NiCo2Si2 (Pmma)

This crystal was derived from NiCo2Ge2 (Pmma; itself a constructed crystal) by replacing Ge by Si.

How was it computed?
VASP relaxed the cell in PBEsol, with PBE PAW potentials (Si, Co, Ni), a 500 eV cutoff, Gaussian smearing of 0.1 eV. A copy was also relaxed with the machine-learned potential PET-OMat-S.

Computing times, on virtual CPUs of a shared Intel Xeon server
Method | k-points | One run
PBEsol (VASP) | 6×8×5 | 2.9 min on 1 CPU
PET-OMat-S | n/a | under 1 s on 1 CPU
One run is the wall time to compute the 10-atom cell from scratch, at fixed geometry with those k-points, plus any analysis of its bands, orbitals and charges, which differs between methods.

The properties listed below are for a state with no moment on Co or Ni. Optical values are for the mean permittivity over polarisations, from direct transitions, broadened by 0.1 eV or more, and lack excitons, local fields and phonons. They have a k-mesh of their own (8×12×8), which can leave them a few per cent off. Free electrons have Gaussian fillings of 0.2 eV here, and an assumed damping of 0.1 eV. In tests on known metals, the reflectance of orange or red light was typically 5 points off, but up to 30 in coloured ones such as copper and gold. In tests on known crystals, the index and extinction at 193 nm were typically 0.1 off, and at times 0.6. The density of states is a broadened average over interpolated bands, and can be 20% or more from the value at the Fermi level itself.

What does the calculation predict?
Property | PBEsol | PET-OMat-S
Formation energy (eV/atom) | −0.558 | −0.455
Volume per atom (Å³) | 11.24 | 11.60
Reflectance at 589 nm (%) | 53.2 | n/a
Refractive index at 589 nm | 2.36 | n/a
Extinction coefficient at 193 nm | 2.46 | n/a
Bulk modulus (GPa) | n/a | 201
Density of states at E_F (states/eV per atom) | 0.62 | n/a

It has no band gap in PBEsol, and the states at the Fermi level are mainly Co d and Ni d.

What is known of its stability?
At 0 K, PET-OMat-S finds it unstable, with imaginary vibration in a supercell of 80 atoms (down to 76i cm⁻¹).

Where are the atoms?
{"space_group": "Pmma (No. 51)", "abc_angstrom": [4.799, 3.675, 6.374], "angles": [90, 90, 90], "sites": [["Co", "2a", 0, 0, 0], ["Co", "2e", 0.25, 0, 0.6663], ["Ni", "2d", 0, 0.5, 0.5], ["Si", "2e", 0.25, 0, 0.3106], ["Si", "2f", 0.75, 0.5, 0.1265]]}